Relaxed crystal structures

CaLuAlO4 (I4mm), relaxed in r2SCAN:
{"group": "I4mm", "cell": {"a": 3.623, "c": 11.678}, "sites": [["Ca", "2a", 0, 0, 0], ["Lu", "2a", 0, 0, 0.2847], ["Al", "2a", 0, 0, 0.6398], ["O", "2a", 0, 0, 0.4728], ["O", "2a", 0, 0, 0.8113], ["O", "4b", 0, 0.5, 0.1508]]}

LaYbAlO4 (I4mm), relaxed in r2SCAN:
{"group": "I4mm", "cell": {"a": 3.706, "c": 12.304}, "sites": [["Yb", "2a", 0, 0, 0], ["La", "2a", 0, 0, 0.2872], ["Al", "2a", 0, 0, 0.6325], ["O", "2a", 0, 0, 0.4786], ["O", "2a", 0, 0, 0.8086], ["O", "4b", 0, 0.5, 0.1396]]}

SrLuAlO4 (I4mm), relaxed in r2SCAN:
{"group": "I4mm", "cell": {"a": 3.676, "c": 12.029}, "sites": [["Sr", "2a", 0, 0, 0], ["Lu", "2a", 0, 0, 0.2842], ["Al", "2a", 0, 0, 0.6463], ["O", "2a", 0, 0, 0.4715], ["O", "2a", 0, 0, 0.8065], ["O", "4b", 0, 0.5, 0.1551]]}
